Relaxed surfaces of N3Ti4Mg2 (R-3m)

Miller indices refer to the conventional cell with roughly a = 3.0 Å, c = 44.2 Å. A slab's termination, or an adsorbate's site, needn't be the most stable one. Unless it was free, the lattice is the bulk crystal's, which may come from another functional.

A (0001) slab (2 Mg, 3 N and 4 Ti atoms), relaxed in RPBE:
9
Lattice="3.0585 0 0 -1.5292 2.6487 0 0 0 26.8595" pbc="T T F"
Mg 0 0 7.323
Ti 0 1.766 9.849
N 1.529 0.883 10.951
Ti 0 0 12.179
N 0 1.766 13.43
Ti 1.529 0.883 14.68
N 0 0 15.908
Ti 0 1.766 17.01
Mg 1.529 0.883 19.537

A (0001) slab with H added as an adsorbate (1 H, 8 Mg, 12 N and 16 Ti atoms), relaxed in RPBE with the first 20 atoms held:
37
Lattice="6.1169 0 0 -3.0585 5.2974 0 0 0 26.8595" pbc="T T F"
Mg 0 0 6.073
Mg 3.058 0 6.073
Mg -1.529 2.649 6.073
Mg 1.529 2.649 6.073
Ti 0 1.766 8.599
Ti 3.058 1.766 8.599
Ti -1.529 4.414 8.599
Ti 1.529 4.414 8.599
N 1.529 0.883 9.701
N 4.588 0.883 9.701
N 0 3.532 9.701
N 3.058 3.532 9.701
Ti 0 0 10.929
Ti 3.058 0 10.929
Ti -1.529 2.649 10.929
Ti 1.529 2.649 10.929
N 0 1.766 12.18
N 3.058 1.766 12.18
N -1.529 4.414 12.18
N 1.529 4.414 12.18
Ti 1.536 0.879 13.428
Ti 4.581 0.879 13.428
Ti 0 3.539 13.428
Ti 3.058 3.532 13.443
N 3.058 0 14.669
N 1.535 2.652 14.652
N 4.582 2.652 14.652
N 3.058 5.29 14.652
Ti 0 1.766 15.71
Ti 3.058 1.762 15.778
Ti -1.526 4.416 15.778
Ti 1.526 4.416 15.778
Mg 3.058 3.532 18.231
Mg 1.537 0.878 18.288
Mg 4.58 0.878 18.288
Mg 0 3.541 18.288
H 0 1.766 19.211

A (0001) slab with H added as an adsorbate (1 H, 8 Mg, 12 N and 16 Ti atoms), relaxed in RPBE with the first 20 atoms held:
37
Lattice="6.1169 0 0 -3.0585 5.2974 0 0 0 26.8595" pbc="T T F"
Mg 0 0 6.073
Mg 3.058 0 6.073
Mg -1.529 2.649 6.073
Mg 1.529 2.649 6.073
Ti 0 1.766 8.599
Ti 3.058 1.766 8.599
Ti -1.529 4.414 8.599
Ti 1.529 4.414 8.599
N 1.529 0.883 9.701
N 4.588 0.883 9.701
N 0 3.532 9.701
N 3.058 3.532 9.701
Ti 0 0 10.929
Ti 3.058 0 10.929
Ti -1.529 2.649 10.929
Ti 1.529 2.649 10.929
N 0 1.766 12.18
N 3.058 1.766 12.18
N -1.529 4.414 12.18
N 1.529 4.414 12.18
Ti 1.537 0.887 13.436
Ti 4.58 0.887 13.436
Ti 0 3.532 13.419
Ti 3.058 3.522 13.436
N 0 0 14.647
N 3.058 0.011 14.662
N 1.539 2.643 14.662
N 4.578 2.643 14.662
Ti 0 1.762 15.737
Ti -1.533 4.416 15.737
Ti 1.533 4.416 15.737
Ti 3.058 1.766 15.828
Mg 0 3.532 18.142
Mg 1.491 0.861 18.327
Mg 4.626 0.861 18.327
Mg 3.058 3.576 18.327
H 0 0 19.379

A (0001) slab with N added as an adsorbate (8 Mg, 13 N and 16 Ti atoms), relaxed in RPBE with the first 20 atoms held:
37
Lattice="6.1169 0 0 -3.0585 5.2974 0 0 0 26.8595" pbc="T T F"
Mg 0 0 6.073
Mg 3.058 0 6.073
Mg -1.529 2.649 6.073
Mg 1.529 2.649 6.073
Ti 0 1.766 8.599
Ti 3.058 1.766 8.599
Ti -1.529 4.414 8.599
Ti 1.529 4.414 8.599
N 1.529 0.883 9.701
N 4.588 0.883 9.701
N 0 3.532 9.701
N 3.058 3.532 9.701
Ti 0 0 10.929
Ti 3.058 0 10.929
Ti -1.529 2.649 10.929
Ti 1.529 2.649 10.929
N 0 1.766 12.18
N 3.058 1.766 12.18
N -1.529 4.414 12.18
N 1.529 4.414 12.18
Ti 1.532 0.884 13.435
Ti 4.585 0.884 13.435
Ti 0 3.532 13.414
Ti 3.058 3.529 13.435
N 0 0 14.645
N 3.058 0 14.654
N -1.53 2.648 14.654
N 1.53 2.648 14.654
Ti 0 1.756 15.749
Ti -1.537 4.419 15.749
Ti 1.537 4.419 15.749
Ti 3.058 1.766 15.845
Mg 0 3.532 18.172
Mg 1.535 0.886 18.446
Mg 4.582 0.886 18.446
Mg 3.058 3.525 18.446
N 0 0 19.336

A (0001) slab with N added as an adsorbate (8 Mg, 13 N and 16 Ti atoms), relaxed in RPBE with the first 20 atoms held:
37
Lattice="6.1169 0 0 -3.0585 5.2974 0 0 0 26.8595" pbc="T T F"
Mg 0 0 6.073
Mg 3.058 0 6.073
Mg -1.529 2.649 6.073
Mg 1.529 2.649 6.073
Ti 0 1.766 8.599
Ti 3.058 1.766 8.599
Ti -1.529 4.414 8.599
Ti 1.529 4.414 8.599
N 1.529 0.883 9.701
N 4.588 0.883 9.701
N 0 3.532 9.701
N 3.058 3.532 9.701
Ti 0 0 10.929
Ti 3.058 0 10.929
Ti -1.529 2.649 10.929
Ti 1.529 2.649 10.929
N 0 1.766 12.18
N 3.058 1.766 12.18
N -1.529 4.414 12.18
N 1.529 4.414 12.18
Ti 1.536 0.887 13.438
Ti 4.581 0.887 13.438
Ti 0 3.532 13.383
Ti 3.058 3.524 13.438
N 0 0 14.629
N -1.52 2.654 14.656
N 1.52 2.654 14.656
N 0 5.287 14.656
Ti 0 1.759 15.73
Ti -1.535 4.418 15.73
Ti 1.535 4.418 15.73
Ti 3.058 1.766 15.901
N 3.058 1.766 17.733
Mg 0 3.532 18.291
Mg 1.416 0.817 18.409
Mg 4.701 0.817 18.409
Mg 3.058 3.663 18.409
